Relaxed structures from a DFT study of an O vacancy holding one H in amorphous In-Ga oxide (In:Ga = 1:5)

They can include metastable forms and reference structures, such as a clean host or a free molecule. Learned potentials proposed many of the starting structures, and made any amorphous part.

A periodic cell (Ga60HIn12O107, charge +1), relaxed in r2SCAN:
180
Lattice="12.9771 0 0 0 12.9771 0 0 0 12.9771" pbc="T T T"
O 6.468 3.208 0.029
Ga 11.508 7.19 0.128
Ga 2.625 8.198 0.105
O 12.369 10.026 0.132
Ga 7.899 2.041 0.222
O 4.208 4.306 0.247
O 11.263 5.286 0.161
Ga 8.693 9.134 0.196
O 11.993 2.394 0.302
Ga 12.854 4.079 0.438
In 10.81 11.419 0.374
O 1.578 3.136 0.66
Ga 4.979 5.94 0.672
O 2.211 12.662 0.684
O 8.372 5.646 0.797
O 5.161 12.197 0.835
O 3.267 6.643 0.852
O 9.471 2.756 0.963
Ga 2.465 4.87 0.981
O 10.046 7.982 0.96
Ga 9.837 4.56 1.147
O 4.011 1.616 1.215
In 7.364 12.108 1.236
O 7.512 8.145 1.32
Ga 5.511 2.64 1.516
O 12.681 7.674 1.528
O 1.983 9.318 1.476
O 4.809 9.507 1.622
O 8.849 10.579 1.559
Ga 10.96 1.69 1.686
O 6.966 1.279 1.778
Ga 0.052 9.567 1.868
Ga 2.485 2.331 2.004
O 10.748 12.849 1.957
Ga 8.94 6.958 2.097
O 12.867 4.685 2.24
O 5.604 6.44 2.305
Ga 6.009 8.3 2.311
O 0.29 11.455 2.405
Ga 1.794 12.414 2.438
O 3.061 4.011 2.628
Ga 3.299 9.728 2.667
Ga 4.866 12.413 2.681
O 9.859 5.395 2.835
Ga 0.042 6.447 2.815
O 6.123 3.634 2.918
O 11.256 10.144 2.92
O 6.486 11.56 3.041
O 3.284 11.522 3.133
O 1.871 6.319 3.222
Ga 9.475 9.782 3.168
O 1.765 1.135 3.254
O 11.617 2.198 3.308
Ga 11.705 11.935 3.424
O 9.053 8.026 3.636
Ga 5.815 5.237 3.728
O 4.97 0.883 3.764
In 7.026 1.927 3.892
O 8.946 2.611 3.869
O 0.72 8.778 3.935
O 6.286 8.606 4.078
O 3.579 8.669 4.148
In 12.406 3.951 4.166
Ga 2.624 4.883 4.249
O 7.378 5.896 4.514
O 12.268 6.079 4.473
Ga 2.075 7.65 4.489
O 8.799 10.671 4.634
Ga 10.344 1.756 4.739
In 9.158 4.68 4.715
O 4.371 5.246 4.841
Ga 7.166 11.526 4.754
O 10.768 12.923 4.752
O 1.393 3.583 4.854
Ga 7.677 7.696 4.896
O 12.794 11.488 5.02
Ga 1.513 1.727 5.05
O 7.466 0.321 5.199
Ga 12.906 9.7 5.294
Ga 4.968 9.111 5.407
O 10.872 3.502 5.519
Ga 4.731 1.092 5.564
O 5.777 2.602 5.569
O 5.864 10.723 5.734
O 2.231 6.354 5.803
O 0 1.297 5.981
Ga 11.646 6.863 6.027
O 11.451 8.717 5.963
O 2.942 1.238 6.066
Ga 11.822 12.498 6.28
O 8.325 3.737 6.352
O 10.084 5.992 6.464
O 8.109 8.486 6.452
O 5.478 7.715 6.555
O 3.661 9.965 6.575
In 9.301 10.111 6.631
O 9.842 1.385 6.704
In 4.266 6.083 6.815
Ga 8.169 0.628 6.894
O 0.863 9.663 6.934
O 4.982 0.041 7.038
Ga 6.691 3.282 6.978
Ga 10.009 3.175 7.242
O 10.967 11.053 7.201
Ga 4.779 11.233 7.335
O 8.165 11.854 7.381
O 12.753 6.536 7.465
Ga 1.51 6.082 7.688
Ga 2.467 9.28 7.735
Ga 0.02 1.66 7.831
O 5.652 4.627 7.756
Ga 3.237 0.778 7.931
O 2.929 4.802 7.895
O 7.248 1.807 8.035
O 12.358 12.916 8.047
O 2.675 7.472 8.126
In 12.086 9.533 8.095
O 11.802 3.03 8.155
In 6.841 8.363 8.16
Ga 9.784 6.082 8.307
O 1.72 1.811 8.543
O 4.405 2.027 8.644
O 8.117 6.698 8.627
O 5.846 10.319 8.558
O 9.231 4.054 8.707
O 3.248 12.044 8.653
O 10.726 7.98 8.787
Ga 7.401 11.209 8.923
Ga 4.013 3.783 8.993
O 8.467 9.713 8.972
In 6.763 5.407 9.432
O 5.656 7.225 9.498
O 0.344 8.635 9.544
O 2.924 9.5 9.535
O 11.119 5.564 9.603
O 0.959 6.12 9.719
Ga 12.23 7.046 9.667
In 6.109 1.46 9.78
Ga 11.872 3.905 9.779
Ga 11.873 12.424 9.765
Ga 2.073 7.823 10.047
O 11.663 10.595 10.059
O 7.215 12.569 10.122
O 5.573 3.831 10.196
Ga 2.873 11.185 10.26
O 12.849 1.037 10.354
Ga 1.582 2.127 10.407
In 9.847 9.047 10.43
Ga 9.035 3.509 10.459
O 10.379 0.286 10.557
O 0.458 3.631 10.709
O 3.007 3.588 10.656
O 3.212 6.508 10.877
Ga 8.658 0.238 11.026
O 8.019 2.049 11.035
O 10.721 3.046 10.972
O 8.13 5.002 11.007
Ga 1.817 5.064 11.005
O 1.154 11.211 11.047
Ga 4.796 7.433 11.06
Ga 0.018 9.61 11.325
O 11.62 7.901 11.401
O 2.291 0.81 11.46
O 4.985 1.433 11.573
O 8.395 8.013 11.643
Ga 11.586 1.494 11.651
O 4.022 11.574 11.658
Ga 4.869 3.283 11.818
O 1.403 8.371 11.78
O 9.493 10.421 12.022
O 4.209 8.808 12.147
Ga 7.838 6.368 12.193
O 5.952 6.461 12.203
Ga 0.999 12.64 12.232
O 12.162 12.826 12.519
Ga 3.84 0.303 12.61
H 6.616 10.379 12.59
O 1.109 5.404 12.711
Ga 5.011 10.426 12.795
O 8.516 0.224 12.866

A periodic cell (Ga60HIn12O107, charge +1), relaxed in HSE06:
180
Lattice="12.9771 0 0 0 12.9771 0 0 0 12.9771" pbc="T T T"
O 6.468 3.185 0.044
Ga 11.507 7.188 0.144
Ga 2.624 8.194 0.104
O 12.383 10.032 0.128
O 4.212 4.313 0.221
O 11.262 5.288 0.187
Ga 8.709 9.127 0.212
Ga 7.901 2.034 0.252
O 11.977 2.408 0.293
In 10.836 11.419 0.369
Ga 12.851 4.081 0.454
O 1.567 3.127 0.67
Ga 4.968 5.945 0.671
O 2.202 12.683 0.676
O 8.382 5.653 0.785
O 3.254 6.631 0.845
O 5.159 12.202 0.837
Ga 2.472 4.847 0.949
O 9.47 2.754 0.974
O 10.049 7.977 0.978
O 4.012 1.624 1.204
Ga 9.829 4.561 1.156
In 7.35 12.094 1.225
O 7.517 8.143 1.333
Ga 5.518 2.617 1.534
O 12.679 7.676 1.543
O 1.989 9.303 1.487
O 4.814 9.502 1.629
O 8.828 10.579 1.563
Ga 10.971 1.686 1.68
O 6.968 1.271 1.799
Ga 0.06 9.567 1.858
O 10.766 12.845 1.944
Ga 2.487 2.327 1.999
Ga 8.938 6.957 2.103
O 12.873 4.693 2.247
O 5.599 6.438 2.3
Ga 6.013 8.297 2.318
O 0.3 11.442 2.417
Ga 1.795 12.412 2.423
O 3.062 4.009 2.606
Ga 3.304 9.726 2.671
Ga 4.867 12.413 2.68
O 9.827 5.39 2.841
Ga 0.055 6.451 2.827
O 6.12 3.624 2.925
O 11.244 10.152 2.897
O 6.483 11.566 3.035
O 3.284 11.523 3.111
O 1.773 1.13 3.248
O 1.877 6.319 3.241
Ga 9.469 9.789 3.164
O 11.604 2.213 3.299
Ga 11.706 11.923 3.421
O 9.047 8.036 3.636
Ga 5.825 5.237 3.718
O 4.97 0.88 3.763
In 7.029 1.92 3.901
O 8.933 2.611 3.887
O 0.733 8.763 3.966
O 6.279 8.586 4.086
In 12.409 3.95 4.162
Ga 2.633 4.874 4.227
O 3.582 8.681 4.156
O 7.381 5.899 4.514
O 12.264 6.066 4.468
Ga 2.093 7.647 4.501
O 8.791 10.673 4.634
Ga 10.343 1.76 4.734
In 9.155 4.676 4.721
Ga 7.156 11.522 4.745
O 10.785 12.932 4.743
O 1.395 3.579 4.826
O 4.377 5.226 4.825
Ga 7.684 7.699 4.898
Ga 1.521 1.726 5.043
O 12.777 11.466 5.018
O 7.455 0.311 5.202
Ga 12.92 9.687 5.318
Ga 4.969 9.101 5.421
O 10.874 3.502 5.508
Ga 4.733 1.097 5.56
O 5.793 2.591 5.57
O 5.858 10.718 5.726
O 2.265 6.362 5.814
O 0.021 1.281 5.974
Ga 11.661 6.844 6.031
O 11.481 8.693 5.981
O 2.951 1.258 6.062
Ga 11.818 12.479 6.271
O 8.329 3.75 6.357
O 10.092 5.989 6.467
O 8.098 8.508 6.451
O 5.465 7.706 6.572
O 3.664 9.96 6.588
In 9.281 10.131 6.63
O 9.823 1.393 6.685
In 4.28 6.057 6.789
Ga 8.162 0.627 6.89
O 4.966 0.035 7.024
Ga 6.7 3.284 6.976
O 0.858 9.694 6.965
Ga 10.012 3.174 7.231
O 10.967 11.024 7.185
Ga 4.781 11.23 7.33
O 8.174 11.858 7.395
O 12.767 6.506 7.455
Ga 1.524 6.096 7.689
Ga 2.463 9.293 7.748
Ga 0.016 1.652 7.813
O 5.665 4.625 7.753
Ga 3.242 0.776 7.924
O 2.95 4.824 7.906
O 7.239 1.804 8.027
O 12.304 12.932 8.037
O 11.802 3.019 8.139
O 2.653 7.494 8.144
In 12.075 9.515 8.099
In 6.847 8.361 8.163
Ga 9.784 6.076 8.304
O 1.711 1.786 8.534
O 5.859 10.32 8.542
O 4.404 2.027 8.646
O 8.111 6.687 8.602
O 9.252 4.051 8.701
O 3.258 12.051 8.659
O 10.727 7.982 8.814
Ga 7.403 11.207 8.931
Ga 4.011 3.781 9.001
O 8.46 9.712 8.996
In 6.753 5.42 9.424
O 5.685 7.243 9.527
O 2.913 9.511 9.545
O 11.123 5.564 9.594
O 0.328 8.639 9.56
O 0.952 6.133 9.729
Ga 12.221 7.048 9.705
In 6.106 1.464 9.771
Ga 11.863 3.901 9.756
Ga 11.849 12.431 9.755
Ga 2.064 7.828 10.049
O 11.666 10.605 10.054
O 7.219 12.584 10.108
O 5.566 3.846 10.196
Ga 2.875 11.194 10.262
O 12.845 1.017 10.355
Ga 1.582 2.129 10.388
In 9.847 9.05 10.442
Ga 9.033 3.521 10.451
O 10.371 0.279 10.586
O 2.992 3.592 10.636
O 0.453 3.623 10.668
O 3.209 6.521 10.878
Ga 8.644 0.27 11.023
O 8.011 2.067 11.017
O 10.717 3.043 10.954
O 8.12 5.015 10.988
Ga 1.808 5.059 10.986
Ga 4.792 7.436 11.067
O 1.163 11.218 11.054
Ga 0.031 9.624 11.319
O 11.614 7.891 11.419
O 2.288 0.823 11.454
O 4.982 1.439 11.558
Ga 11.589 1.5 11.643
O 8.41 8.015 11.659
O 4.019 11.58 11.664
Ga 4.897 3.28 11.822
O 1.405 8.38 11.782
O 9.524 10.406 12.046
Ga 7.834 6.372 12.188
O 5.95 6.475 12.216
O 4.209 8.81 12.159
Ga 0.997 12.657 12.216
O 12.169 12.843 12.533
Ga 3.834 0.312 12.6
H 6.615 10.399 12.6
O 1.11 5.376 12.696
Ga 5.003 10.43 12.801
O 8.47 0.232 12.858

A periodic cell (Ga60HIn12O107, net moment 1 μB), relaxed in r2SCAN:
180
Lattice="12.9771 0 0 0 12.9771 0 0 0 12.9771" pbc="T T T"
O 6.53 3.117 0.006
O 4.222 4.343 0.149
Ga 11.474 7.177 0.14
Ga 2.594 8.179 0.124
O 12.306 10.046 0.094
O 11.239 5.292 0.182
Ga 8.663 9.202 0.21
O 11.89 2.485 0.397
In 10.96 11.622 0.389
Ga 12.846 4.072 0.468
Ga 4.972 5.949 0.647
O 1.591 3.104 0.664
O 8.368 5.689 0.735
O 2.316 12.662 0.695
O 9.325 2.708 0.937
Ga 2.494 4.823 0.926
O 3.248 6.627 0.867
O 10.033 8.04 0.954
O 5.069 12.114 0.958
Ga 9.758 4.499 1.06
O 4.077 1.65 1.173
O 7.511 8.175 1.344
In 7.28 12.074 1.318
Ga 5.667 2.504 1.506
O 12.665 7.686 1.52
O 1.941 9.309 1.493
O 8.849 10.609 1.537
Ga 10.822 1.725 1.733
O 4.749 9.44 1.671
O 7.085 1.194 1.783
Ga 0.005 9.581 1.825
Ga 2.55 2.319 1.994
Ga 8.945 6.942 2.062
O 10.727 12.866 2.069
O 12.943 4.734 2.237
O 5.622 6.402 2.286
Ga 5.995 8.269 2.326
O 0.291 11.467 2.377
Ga 1.806 12.423 2.426
O 3.108 4.013 2.593
Ga 3.243 9.685 2.716
O 9.824 5.344 2.77
Ga 0.091 6.494 2.829
Ga 4.842 12.298 2.812
O 6.189 3.582 2.888
O 11.289 10.115 2.906
Ga 9.497 9.744 3.101
O 6.472 11.465 3.142
O 3.22 11.471 3.217
O 1.822 1.136 3.264
O 11.661 2.186 3.314
O 1.91 6.335 3.26
Ga 11.714 11.918 3.431
O 9.071 7.992 3.614
Ga 5.844 5.179 3.69
O 4.967 0.861 3.751
O 9.041 2.567 3.846
In 7.108 1.908 3.874
O 0.725 8.697 3.97
In 12.429 3.962 4.124
O 6.265 8.538 4.098
Ga 2.66 4.865 4.21
O 3.564 8.692 4.236
O 7.395 5.843 4.498
O 12.251 6.088 4.452
Ga 2.102 7.623 4.564
O 8.872 10.629 4.583
In 9.192 4.641 4.677
Ga 10.436 1.745 4.765
O 1.413 3.594 4.824
O 4.404 5.22 4.81
Ga 7.252 11.497 4.844
O 10.803 12.891 4.785
Ga 7.686 7.642 4.867
O 12.818 11.427 5.004
O 7.53 0.325 5.143
Ga 1.526 1.745 5.068
Ga 12.938 9.651 5.302
Ga 4.736 1.128 5.544
O 5.823 2.604 5.534
O 10.922 3.517 5.518
Ga 4.999 9.11 5.455
O 2.288 6.32 5.842
O 5.926 10.69 5.79
O 0.027 1.29 6
Ga 11.653 6.825 6.034
O 11.44 8.707 5.969
O 2.965 1.33 6.105
O 8.363 3.677 6.307
Ga 11.882 12.454 6.253
O 8.12 8.443 6.409
O 10.094 5.966 6.472
In 9.437 9.967 6.522
O 5.493 7.713 6.609
O 9.922 1.38 6.712
O 3.764 9.983 6.689
Ga 8.252 0.616 6.834
In 4.323 6.041 6.786
O 0.903 9.617 6.933
O 4.976 0.056 6.996
Ga 6.736 3.235 6.974
O 8.211 11.778 7.092
Ga 10.042 3.184 7.235
O 10.974 11.023 7.287
O 12.804 6.553 7.435
Ga 4.907 11.264 7.421
O 5.715 4.609 7.729
Ga 1.55 6.066 7.698
Ga 2.517 9.278 7.763
Ga 12.94 1.577 7.896
O 2.986 4.799 7.903
Ga 3.287 0.789 7.958
O 7.29 1.737 7.983
O 12.404 12.797 7.984
In 12.127 9.459 8.098
O 11.807 3.01 8.16
O 2.671 7.475 8.166
In 6.899 8.442 8.172
Ga 9.801 6.046 8.327
O 1.664 1.686 8.627
O 8.153 6.74 8.624
O 6.09 10.501 8.65
O 4.457 2.029 8.694
O 9.22 4.065 8.68
O 3.347 12.054 8.695
O 10.775 7.902 8.777
Ga 7.784 11.329 8.819
O 8.6 9.665 8.857
Ga 4.089 3.797 9.006
In 6.77 5.471 9.399
Ga 11.272 12.286 9.406
O 5.7 7.323 9.522
O 11.155 5.497 9.6
O 0.349 8.612 9.579
O 2.956 9.495 9.567
O 9.271 12.335 9.641
O 0.957 6.077 9.715
Ga 12.232 6.99 9.707
In 6.209 1.212 9.788
Ga 11.808 3.787 9.841
Ga 2.077 7.824 10.068
O 11.573 10.519 10.052
O 11.953 0.821 10.199
O 5.519 4.029 10.236
Ga 2.928 11.189 10.28
Ga 1.739 2.207 10.422
Ga 8.958 3.488 10.431
In 9.885 9.037 10.396
O 2.978 3.625 10.605
O 0.412 3.484 10.745
O 7.932 2.055 10.923
O 3.214 6.522 10.886
O 10.617 3.06 11.046
Ga 1.813 5.059 10.999
O 8.144 5.071 10.965
Ga 4.787 7.475 11.059
O 1.233 11.126 11.108
Ga 0.027 9.617 11.316
O 2.256 0.777 11.385
O 11.585 7.875 11.405
Ga 8.847 12.371 11.414
O 4.927 1.445 11.516
O 8.418 8.109 11.648
O 4.081 11.593 11.672
Ga 11.429 1.447 11.835
Ga 5.016 3.275 11.826
O 1.355 8.319 11.809
O 9.426 10.598 11.982
Ga 7.838 6.432 12.142
O 5.962 6.565 12.225
O 4.146 8.824 12.163
Ga 1.106 12.581 12.239
O 9.935 0.453 12.447
O 7.414 12.918 12.409
Ga 3.916 0.297 12.651
O 1.102 5.367 12.689
H 6.564 10.242 12.66
O 12.432 12.971 12.727
Ga 7.921 1.822 12.859
Ga 4.977 10.407 12.855

A periodic cell (Ga60HIn12O107, net moment 1 μB), relaxed in HSE06:
180
Lattice="12.9771 0 0 0 12.9771 0 0 0 12.9771" pbc="T T T"
O 6.528 3.111 0.027
O 4.221 4.347 0.13
Ga 2.595 8.179 0.125
O 12.315 10.062 0.081
O 11.233 5.291 0.212
Ga 11.463 7.171 0.161
Ga 8.664 9.198 0.224
O 11.879 2.505 0.385
In 10.998 11.645 0.369
Ga 12.843 4.082 0.485
Ga 4.959 5.951 0.644
O 1.579 3.101 0.675
O 8.376 5.691 0.721
O 2.321 12.675 0.69
O 9.326 2.696 0.931
Ga 2.496 4.807 0.902
O 3.235 6.619 0.858
O 10.026 8.038 0.971
O 5.071 12.117 0.959
Ga 9.747 4.492 1.07
O 4.078 1.654 1.169
O 7.504 8.161 1.346
In 7.268 12.073 1.328
Ga 5.669 2.486 1.522
O 12.657 7.692 1.534
O 1.94 9.293 1.507
O 8.803 10.598 1.547
Ga 10.834 1.715 1.713
O 4.748 9.436 1.674
O 7.077 1.184 1.805
Ga 0.002 9.586 1.806
Ga 2.55 2.316 1.987
Ga 8.933 6.938 2.062
O 10.743 12.859 2.053
O 12.951 4.749 2.244
O 5.611 6.398 2.281
Ga 5.993 8.265 2.33
O 0.297 11.457 2.382
Ga 1.803 12.422 2.414
O 3.107 4.011 2.573
Ga 3.246 9.686 2.718
O 9.786 5.337 2.775
Ga 0.103 6.508 2.845
Ga 4.836 12.305 2.81
O 6.18 3.568 2.898
O 11.276 10.12 2.879
Ga 9.489 9.743 3.09
O 6.457 11.47 3.144
O 3.217 11.473 3.198
O 1.824 1.133 3.255
O 11.633 2.208 3.296
O 1.916 6.334 3.279
Ga 11.711 11.905 3.423
O 9.055 7.998 3.609
Ga 5.851 5.175 3.677
O 4.958 0.86 3.754
In 7.104 1.896 3.879
O 9.016 2.573 3.868
O 0.726 8.666 4.01
In 12.429 3.962 4.114
O 6.251 8.521 4.104
Ga 2.666 4.853 4.187
O 3.562 8.712 4.247
O 12.242 6.074 4.443
O 7.392 5.845 4.496
Ga 2.123 7.62 4.577
O 8.866 10.625 4.576
In 9.184 4.636 4.68
Ga 10.426 1.751 4.753
O 1.413 3.59 4.799
O 4.408 5.194 4.794
Ga 7.243 11.486 4.837
O 10.818 12.903 4.767
Ga 7.682 7.642 4.866
O 12.794 11.401 4.998
O 7.514 0.31 5.145
Ga 1.54 1.745 5.059
Ga 12.939 9.634 5.326
Ga 4.74 1.132 5.543
O 5.843 2.592 5.54
O 10.922 3.516 5.502
Ga 4.998 9.102 5.472
O 5.93 10.678 5.795
O 2.33 6.334 5.857
O 0.056 1.268 5.99
Ga 11.665 6.805 6.033
O 11.446 8.682 5.976
O 2.977 1.351 6.103
Ga 11.866 12.431 6.24
O 8.368 3.703 6.321
O 8.111 8.454 6.404
O 10.107 5.957 6.478
In 9.44 9.958 6.497
O 5.482 7.703 6.625
O 9.899 1.391 6.682
O 3.771 9.982 6.708
Ga 8.245 0.61 6.826
In 4.348 6.009 6.756
O 4.961 0.049 6.985
Ga 6.75 3.232 6.977
O 0.89 9.641 6.961
O 8.238 11.775 7.095
Ga 10.045 3.183 7.222
O 10.983 10.982 7.258
O 12.825 6.535 7.413
Ga 4.919 11.262 7.425
O 5.73 4.601 7.73
Ga 1.569 6.089 7.695
Ga 2.509 9.3 7.776
Ga 12.943 1.57 7.868
O 3.011 4.829 7.913
Ga 3.297 0.791 7.953
O 7.288 1.728 7.977
O 12.322 12.823 7.968
O 11.806 2.993 8.143
In 12.114 9.438 8.107
O 2.643 7.507 8.19
In 6.91 8.435 8.175
Ga 9.804 6.036 8.324
O 1.659 1.662 8.614
O 8.146 6.718 8.593
O 6.114 10.507 8.643
O 4.46 2.032 8.7
O 9.243 4.054 8.681
O 3.357 12.064 8.7
O 10.779 7.898 8.804
Ga 7.811 11.308 8.808
O 8.602 9.644 8.877
Ga 4.091 3.799 9.01
In 6.761 5.482 9.397
Ga 11.266 12.293 9.425
O 5.731 7.34 9.549
O 11.162 5.493 9.588
O 0.327 8.624 9.604
O 2.936 9.516 9.578
O 0.947 6.1 9.725
O 9.26 12.317 9.661
In 6.213 1.205 9.786
Ga 11.803 3.78 9.815
Ga 12.22 6.993 9.756
Ga 2.064 7.836 10.071
O 11.566 10.527 10.054
O 11.98 0.801 10.218
O 5.506 4.056 10.243
Ga 2.931 11.206 10.282
Ga 1.736 2.212 10.398
Ga 8.959 3.497 10.428
In 9.892 9.039 10.413
O 2.961 3.635 10.578
O 0.41 3.483 10.705
O 7.921 2.079 10.931
O 8.138 5.084 10.949
O 3.205 6.542 10.889
O 10.618 3.051 11.023
Ga 1.802 5.061 10.982
Ga 4.782 7.477 11.064
O 1.235 11.157 11.104
Ga 0.046 9.645 11.309
O 2.265 0.803 11.384
O 11.567 7.856 11.427
Ga 8.855 12.356 11.435
O 4.939 1.455 11.515
O 8.429 8.112 11.663
O 4.077 11.601 11.679
Ga 11.441 1.459 11.828
Ga 5.042 3.278 11.83
O 1.357 8.343 11.814
O 9.44 10.597 12.005
Ga 7.831 6.438 12.139
O 5.957 6.572 12.233
O 4.149 8.827 12.173
Ga 1.119 12.61 12.232
O 9.972 0.433 12.428
O 7.446 12.933 12.439
Ga 3.92 0.308 12.646
O 1.102 5.346 12.676
H 6.564 10.26 12.659
O 12.462 0.028 12.752
Ga 7.917 1.831 12.858
Ga 4.972 10.412 12.858

A periodic cell (Ga60HIn12O107, charge -1), relaxed in r2SCAN:
180
Lattice="12.9771 0 0 0 12.9771 0 0 0 12.9771" pbc="T T T"
O 6.74 3.167 0.064
O 11.37 5.306 0.089
Ga 11.598 7.203 0.099
Ga 2.613 8.121 0.09
Ga 8.814 9.099 0.205
O 12.378 9.972 0.196
O 12.039 2.308 0.274
Ga 12.92 3.99 0.296
O 4.426 4.219 0.283
In 10.812 11.385 0.413
Ga 8.208 2.107 0.569
O 1.666 3.093 0.635
Ga 5.067 5.929 0.678
O 2.132 12.791 0.694
O 8.478 5.638 0.789
O 3.34 6.57 0.815
O 4.981 12.146 0.763
In 7.414 12.097 0.841
Ga 2.578 4.787 0.946
O 10.137 7.928 0.971
O 4.103 1.602 1.242
Ga 10.034 4.678 1.209
O 7.589 8.152 1.321
O 9.656 2.921 1.38
Ga 5.596 2.662 1.502
O 12.754 7.622 1.528
O 2.024 9.259 1.461
O 4.834 9.451 1.581
O 9.101 10.487 1.573
Ga 11.107 1.689 1.746
O 7.049 1.317 1.832
Ga 0.112 9.517 1.927
Ga 2.543 2.267 2
O 10.942 12.832 1.999
Ga 8.981 6.978 2.11
O 12.798 4.574 2.193
O 5.681 6.447 2.304
Ga 6.073 8.322 2.284
O 0.373 11.402 2.428
Ga 1.857 12.386 2.451
O 3.105 3.964 2.621
Ga 3.348 9.692 2.637
Ga 4.951 12.371 2.605
Ga 0.064 6.325 2.752
O 6.591 11.544 2.839
O 6.184 3.644 2.929
O 9.938 5.488 2.895
O 11.406 10.077 3.148
O 3.346 11.482 3.105
O 1.891 6.26 3.191
Ga 9.598 9.765 3.212
O 1.817 1.107 3.29
O 11.739 2.108 3.415
Ga 11.805 11.931 3.469
Ga 5.865 5.247 3.729
O 9.107 8.024 3.661
O 5.023 0.772 3.799
In 7.045 1.897 3.923
O 0.785 8.789 3.905
O 8.976 2.567 3.96
O 3.609 8.62 4.12
O 6.33 8.596 4.059
In 12.447 3.914 4.191
Ga 2.664 4.849 4.235
Ga 2.087 7.612 4.449
O 7.42 5.899 4.522
O 12.349 6.043 4.465
O 8.813 10.655 4.625
Ga 7.184 11.512 4.575
In 9.192 4.658 4.71
Ga 10.393 1.717 4.791
O 4.404 5.244 4.818
O 10.806 12.876 4.803
O 1.44 3.553 4.863
Ga 7.725 7.699 4.891
Ga 1.506 1.694 5.089
O 12.918 11.523 5.056
O 7.507 0.263 5.175
Ga 12.9 9.702 5.233
Ga 4.99 9.097 5.363
O 5.748 2.578 5.546
O 10.905 3.502 5.55
Ga 4.741 1.039 5.589
O 5.857 10.755 5.602
O 2.257 6.332 5.777
O 11.496 8.683 5.932
Ga 11.673 6.839 6
O 2.943 1.195 6.098
O 0.001 1.303 6.06
O 8.327 3.735 6.335
Ga 11.891 12.482 6.312
O 10.094 5.998 6.45
O 8.119 8.502 6.448
O 5.485 7.716 6.533
O 3.696 9.966 6.545
In 9.269 10.161 6.639
O 9.856 1.383 6.725
In 4.298 6.06 6.803
Ga 8.185 0.604 6.872
Ga 6.685 3.28 6.941
O 0.885 9.623 6.882
O 5.026 0.045 7.103
O 10.999 11.014 7.148
Ga 4.849 11.232 7.239
Ga 9.995 3.181 7.252
O 12.768 6.495 7.447
O 8.189 11.86 7.439
O 5.728 4.673 7.684
Ga 1.532 6.072 7.667
Ga 2.487 9.284 7.697
Ga 12.902 1.646 7.941
O 7.194 1.768 7.937
O 2.945 4.794 7.873
Ga 3.128 0.816 7.981
O 2.69 7.471 8.102
In 6.844 8.371 8.142
In 12.118 9.526 8.064
O 12.376 12.859 8.1
O 11.742 3.051 8.237
Ga 9.776 6.086 8.296
O 5.875 10.322 8.483
O 1.631 1.859 8.609
O 4.349 2.054 8.646
O 8.123 6.728 8.637
O 3.135 12.075 8.619
O 9.197 4.086 8.684
O 10.744 7.976 8.748
O 8.468 9.692 8.969
Ga 7.422 11.195 8.974
Ga 3.848 3.761 9.112
In 6.721 5.443 9.383
O 5.643 7.275 9.495
O 0.362 8.615 9.51
O 2.905 9.52 9.5
O 11.087 5.582 9.615
Ga 12.239 7.031 9.614
In 6.028 1.267 9.65
O 0.953 6.103 9.694
Ga 11.75 12.427 9.815
Ga 11.718 3.882 9.906
Ga 2.082 7.837 10.024
O 11.663 10.556 10.039
O 5.38 4.045 10.222
Ga 2.795 11.212 10.217
O 7.112 12.47 10.21
O 10.16 0.225 10.313
O 12.628 1.171 10.356
Ga 8.847 3.421 10.378
In 9.877 9.046 10.4
Ga 1.378 2.17 10.498
O 2.745 3.586 10.606
O 7.769 1.988 10.71
O 3.208 6.507 10.852
O 10.504 3.063 11.038
O 0.246 3.704 10.972
O 8.009 4.949 10.981
Ga 1.757 5.107 11.027
Ga 4.796 7.427 11.07
O 1.13 11.174 11.095
Ga 8.535 0.273 11.168
Ga 12.974 9.586 11.341
O 2.19 0.798 11.414
O 11.659 7.915 11.373
O 4.96 1.462 11.533
O 3.966 11.611 11.57
Ga 11.218 1.415 11.707
O 8.501 7.957 11.651
O 1.376 8.316 11.771
Ga 5.268 3.251 11.851
O 9.535 10.382 12
O 4.121 8.797 12.11
Ga 7.9 6.329 12.176
O 6.003 6.522 12.221
Ga 0.926 12.646 12.232
O 12.054 12.702 12.318
H 6.471 10.187 12.367
Ga 3.801 0.32 12.573
O 9.442 0.979 12.687
Ga 4.952 10.432 12.703
O 1.19 5.41 12.778
